Relaxed structures: C2/m Al2O3(100) on R-3m Ba3Nb2O8(01-15)

4 cells of Al2O3(100) on 1 of Ba3Nb2O8(01-15), with [010] along [2-1-10]; the film is strained by +3.5% and +0.0% in the plane and −1.3% along its normal. The learned potential PET-MAD placed the film on the substrate, for up to three pairs of terminations. DFT then relaxed up to 6 Å on each side of the interface, with the rest of the substrate held and the rest of the film rigid, and the same atoms of each slab alone.

The interface (64 Al, 18 Ba, 12 Nb and 144 O atoms), relaxed in r2SCAN+rVV10:
238
Lattice="6.0061 0 0 -3.003 11.2157 0 0 0 56" pbc="T T F"
O 5.446 1.07 7.449
O 4.572 4.498 7.636
O 1.703 4.221 7.899
O 2.743 9.28 8.093
Ba 3.322 2.288 8.544
Ba 3.075 6.523 8.508
Nb 0.086 4.66 8.638
Nb 2.984 11.062 8.661
Ba 0.1 9.059 8.827
O 0.213 6.502 8.971
O 1.752 0.112 9.246
O 4.757 0.196 10.014
O -0.259 3.798 10.246
O -1.627 8.283 10.688
O 2.897 5.455 10.767
O 1.304 8.54 11.033
O 2.926 2.377 11.287
Nb 2.972 8.651 11.846
Ba -0.031 1.906 11.949
Ba -0.015 6.319 11.932
Nb 2.993 4.097 12.011
Ba -0.054 10.879 11.971
O 3.205 10.375 12.486
O 1.495 4.31 13.072
O 4.511 4.31 13.072
O 3.003 7.5 13.279
O 0 9.221 13.915
O 1.495 1.195 14.122
O 4.511 1.195 14.122
O 0 6.311 14.715
Nb 3.003 1.472 15.157
Ba 0 3.65 15.236
Ba 3.003 10.37 15.247
Ba 3.003 5.875 15.258
Nb 0 8.054 15.337
O 3.003 3.214 15.779
O -1.508 8.33 16.372
O 1.508 8.33 16.372
O 3.003 0.304 16.579
O 0 2.025 17.215
O 1.508 5.215 17.422
O 4.498 5.215 17.422
O 3.003 10.332 18.015
Ba 3.003 3.175 18.547
Nb 0 5.492 18.457
Ba 3.003 7.67 18.536
Nb 0 0.858 18.637
Ba 0 9.896 18.558
O 0 7.234 19.079
O 1.508 1.135 19.672
O 4.498 1.135 19.672
O 0 4.325 19.879
O 3.003 6.046 20.515
O -1.495 9.236 20.722
O 1.495 9.236 20.722
O 2.786 3.175 21.312
Ba 3.027 0.385 21.794
Ba 0.036 2.681 21.836
Nb 3.011 9.469 21.776
Nb 3.036 4.893 21.948
Ba 0.04 7.251 21.89
O -2.978 11.198 22.488
O -1.316 4.99 22.784
O 2.937 8.183 23.083
O 1.689 5.293 23.162
O -0.155 9.587 23.388
O 4.124 1.997 23.712
O 1.255 2.395 24.494
O -0.278 7.166 24.727
Ba -0.097 4.574 25.017
Nb 2.963 2.044 25.129
Nb -0.248 8.984 25.112
Ba 5.825 0.065 25.25
Ba 2.814 6.95 25.287
O 2.933 0.249 25.506
O 3.868 3.476 26.046
O -1.902 9.146 26.004
O 1.36 9.088 26.035
O -0.373 2.179 27.805
O 2.481 2.167 27.781
O -0.377 4.685 27.824
O -0.368 7.766 27.808
Al 4.039 3.459 27.884
O 2.471 4.705 27.894
O 2.647 7.744 27.88
Al -1.859 9.057 27.938
Al 1.161 9.059 27.942
O 2.65 10.347 27.929
O -0.364 10.253 27.979
Al 1.061 3.414 28.154
Al 2.593 0.619 28.721
Al -0.401 6.259 28.717
Al 5.612 0.666 28.789
Al 2.579 6.239 28.81
O 1.116 0.708 29.706
O 4.088 0.72 29.679
O 4.115 6.229 29.682
O 1.065 6.255 29.713
O 4.068 3.42 29.786
O -1.887 8.992 29.824
O 1.137 8.997 29.822
O 1.063 3.409 29.925
Al -0.377 9.047 30.732
Al -0.468 3.449 30.805
Al 2.599 3.444 30.801
Al 2.626 9.047 30.756
Al 1.111 0.537 31.547
Al 4.101 0.545 31.542
Al 4.097 6.17 31.55
O -0.431 4.999 31.606
O 2.595 5.01 31.577
Al 1.077 6.157 31.558
O -0.392 10.605 31.556
O 2.607 10.616 31.551
O -0.432 1.917 31.716
O 2.603 1.917 31.721
O -0.402 7.527 31.708
O 2.607 7.521 31.707
O 1.094 0.727 33.445
O 4.097 0.727 33.445
O 1.094 6.334 33.445
O 4.097 6.334 33.445
Al -0.407 2.096 33.614
Al 2.596 2.096 33.614
O 1.095 3.252 33.594
O 4.098 3.252 33.594
Al -0.407 7.704 33.614
Al 2.596 7.704 33.614
O -1.908 8.86 33.594
O 1.095 8.86 33.594
Al 1.094 4.816 34.389
Al 4.097 4.816 34.389
Al -1.909 10.424 34.389
Al 1.094 10.424 34.389
O -0.407 4.873 35.325
O 2.596 4.873 35.325
O -0.407 10.481 35.325
O 2.595 10.481 35.325
O -0.407 1.958 35.463
O 2.596 1.958 35.463
O -0.407 7.566 35.463
O 2.596 7.566 35.463
Al 1.095 2.014 36.4
Al 4.098 2.014 36.4
Al -1.908 7.622 36.4
Al 1.095 7.622 36.4
O 1.094 3.58 37.192
O 4.097 3.58 37.192
Al -0.408 4.734 37.175
Al 2.595 4.734 37.175
O -1.909 9.188 37.192
O 1.094 9.188 37.192
Al -0.408 10.342 37.175
Al 2.595 10.342 37.175
O 1.095 0.495 37.344
O 4.098 0.495 37.344
O 1.095 6.103 37.344
O 4.098 6.103 37.344
O -0.407 4.91 39.07
O 2.596 4.91 39.07
O -0.407 10.518 39.07
O 2.596 10.518 39.07
Al 1.095 0.672 39.239
Al 4.098 0.672 39.239
O -0.406 1.827 39.219
O 2.597 1.827 39.219
Al 1.095 6.279 39.239
Al 4.098 6.279 39.239
O -0.406 7.435 39.219
O 2.597 7.435 39.219
Al -0.407 3.391 40.014
Al 2.596 3.391 40.014
Al -0.407 8.999 40.014
Al 2.596 8.999 40.014
O 1.094 3.448 40.951
O 4.097 3.448 40.951
O -1.909 9.056 40.951
O 1.094 9.056 40.951
O 1.095 0.533 41.089
O 4.098 0.533 41.089
O 1.095 6.141 41.089
O 4.098 6.141 41.089
Al 2.596 0.589 42.025
Al 5.599 0.589 42.025
Al -0.407 6.197 42.025
Al 2.596 6.197 42.025
O -0.408 2.155 42.817
O 2.595 2.155 42.817
Al 1.093 3.31 42.8
Al 4.096 3.31 42.8
O -0.408 7.763 42.817
O 2.595 7.763 42.817
Al -1.91 8.918 42.8
Al 1.093 8.918 42.8
O -0.407 4.678 42.969
O 2.596 4.678 42.969
O -0.407 10.286 42.969
O 2.596 10.286 42.969
O 1.094 3.485 44.689
O 4.097 3.485 44.689
O -1.909 9.093 44.689
O 1.094 9.093 44.689
O 1.095 0.376 44.813
O 4.098 0.376 44.813
O 1.095 5.984 44.813
O 4.098 5.984 44.813
Al -0.407 4.841 44.886
Al 2.596 4.841 44.886
Al -0.407 10.449 44.886
Al 2.596 10.449 44.886
Al 1.095 1.944 45.579
Al 4.098 1.944 45.579
Al -1.908 7.552 45.579
Al 1.095 7.552 45.579
O -0.407 1.981 46.496
O 2.596 1.981 46.496
O -0.407 7.588 46.496
O 2.596 7.588 46.496
O -0.406 4.732 46.761
O 2.597 4.732 46.761
O -0.406 10.34 46.761
O 2.597 10.34 46.761
Al 1.095 4.753 47.733
Al 4.098 4.753 47.733
Al -1.908 10.361 47.733
Al 1.095 10.361 47.733
Al -0.406 1.958 48.306
Al 2.597 1.958 48.306
Al -0.406 7.566 48.306
Al 2.597 7.566 48.306
O 1.095 0.744 48.531
O 4.098 0.744 48.531
O 1.095 6.352 48.531
O 4.098 6.352 48.531
O 1.094 3.164 48.555
O 4.097 3.164 48.555
O -1.909 8.772 48.555
O 1.094 8.772 48.555

The strained slab of C2/m Al2O3(100) alone (64 Al and 96 O atoms), relaxed in r2SCAN+rVV10:
160
Lattice="6.0061 0 0 -3.003 11.2157 0 0 0 34.56" pbc="T T F"
O -0.415 2.235 6.931
O 2.588 2.235 6.931
O -0.415 7.843 6.931
O 2.588 7.843 6.932
O -0.415 4.662 6.957
O 2.588 4.662 6.957
O -0.415 10.27 6.957
O 2.588 10.27 6.957
Al 1.087 3.444 7.176
Al 4.09 3.444 7.176
Al -1.917 9.052 7.175
Al 1.087 9.052 7.175
Al 2.588 0.65 7.757
Al 5.591 0.65 7.757
Al -0.415 6.258 7.756
Al 2.588 6.258 7.757
O 1.087 0.67 8.727
O 4.09 0.67 8.727
O 1.086 6.278 8.726
O 4.09 6.278 8.726
O 1.087 3.42 8.985
O 4.09 3.42 8.985
O -1.917 9.028 8.984
O 1.087 9.028 8.984
Al -0.415 3.458 9.902
Al 2.588 3.458 9.902
Al -0.415 9.066 9.902
Al 2.588 9.066 9.902
Al 1.087 0.561 10.604
Al 4.09 0.561 10.604
Al 1.087 6.169 10.604
Al 4.09 6.169 10.604
O -0.415 5.026 10.661
O 2.588 5.026 10.661
O -0.415 10.634 10.661
O 2.588 10.634 10.661
O -0.415 1.917 10.792
O 2.588 1.917 10.792
O -0.415 7.524 10.792
O 2.588 7.524 10.792
O 1.086 0.725 12.519
O 4.089 0.725 12.519
O 1.086 6.333 12.519
O 4.089 6.333 12.519
Al -0.415 2.095 12.687
Al 2.588 2.095 12.687
O 1.087 3.251 12.668
O 4.09 3.251 12.668
Al -0.415 7.703 12.687
Al 2.588 7.703 12.687
O -1.916 8.858 12.668
O 1.087 8.858 12.668
Al 1.086 4.815 13.463
Al 4.089 4.815 13.463
Al -1.917 10.423 13.463
Al 1.086 10.423 13.463
O -0.416 4.872 14.399
O 2.587 4.872 14.399
O -0.416 10.48 14.399
O 2.587 10.48 14.399
O -0.415 1.957 14.537
O 2.588 1.957 14.537
O -0.415 7.564 14.537
O 2.588 7.564 14.537
Al 1.087 2.013 15.473
Al 4.09 2.013 15.473
Al -1.917 7.62 15.473
Al 1.087 7.62 15.473
Al -0.417 4.733 16.249
Al 2.587 4.733 16.249
Al -0.417 10.341 16.249
Al 2.587 10.341 16.249
O 1.086 3.579 16.265
O 4.089 3.579 16.265
O -1.917 9.187 16.265
O 1.086 9.187 16.265
O 1.087 0.494 16.418
O 4.09 0.494 16.418
O 1.087 6.102 16.418
O 4.09 6.102 16.418
O -0.415 4.909 18.144
O 2.588 4.909 18.144
O -0.415 10.516 18.144
O 2.588 10.516 18.144
Al 1.087 0.67 18.313
Al 4.09 0.67 18.313
O -0.415 1.826 18.293
O 2.588 1.826 18.293
Al 1.087 6.278 18.313
Al 4.09 6.278 18.313
O -0.415 7.434 18.293
O 2.588 7.434 18.293
Al -0.415 3.39 19.088
Al 2.588 3.39 19.088
Al -0.415 8.998 19.088
Al 2.588 8.998 19.088
O 1.086 3.447 20.024
O 4.089 3.447 20.024
O -1.917 9.055 20.024
O 1.086 9.055 20.024
O 1.087 0.532 20.162
O 4.09 0.532 20.162
O 1.087 6.14 20.162
O 4.09 6.14 20.162
Al 2.588 0.588 21.099
Al 5.591 0.588 21.099
Al -0.415 6.196 21.099
Al 2.588 6.196 21.099
O -0.416 2.154 21.891
O 2.587 2.154 21.891
Al 1.085 3.309 21.874
Al 4.088 3.309 21.874
O -0.416 7.762 21.891
O 2.587 7.762 21.891
Al -1.918 8.916 21.874
Al 1.085 8.916 21.874
O -0.415 4.677 22.043
O 2.588 4.677 22.043
O -0.415 10.285 22.043
O 2.588 10.285 22.043
O 1.086 3.484 23.763
O 4.089 3.484 23.763
O -1.917 9.092 23.763
O 1.086 9.092 23.763
O 1.087 0.375 23.887
O 4.09 0.375 23.887
O 1.087 5.983 23.887
O 4.09 5.983 23.887
Al -0.415 4.84 23.96
Al 2.588 4.84 23.96
Al -0.415 10.448 23.96
Al 2.588 10.448 23.96
Al 1.087 1.943 24.652
Al 4.09 1.943 24.652
Al -1.917 7.551 24.652
Al 1.087 7.551 24.652
O -0.415 1.98 25.569
O 2.588 1.98 25.569
O -0.415 7.587 25.569
O 2.588 7.587 25.569
O -0.415 4.731 25.835
O 2.588 4.731 25.835
O -0.415 10.339 25.835
O 2.588 10.339 25.835
Al 1.087 4.752 26.806
Al 4.09 4.752 26.806
Al -1.916 10.359 26.806
Al 1.087 10.359 26.806
Al -0.414 1.957 27.38
Al 2.588 1.957 27.38
Al -0.415 7.565 27.38
Al 2.588 7.565 27.38
O 1.087 0.743 27.604
O 4.09 0.743 27.604
O 1.086 3.163 27.629
O 4.089 3.163 27.629
O 1.087 6.351 27.604
O 4.09 6.351 27.604
O -1.917 8.771 27.629
O 1.086 8.771 27.629
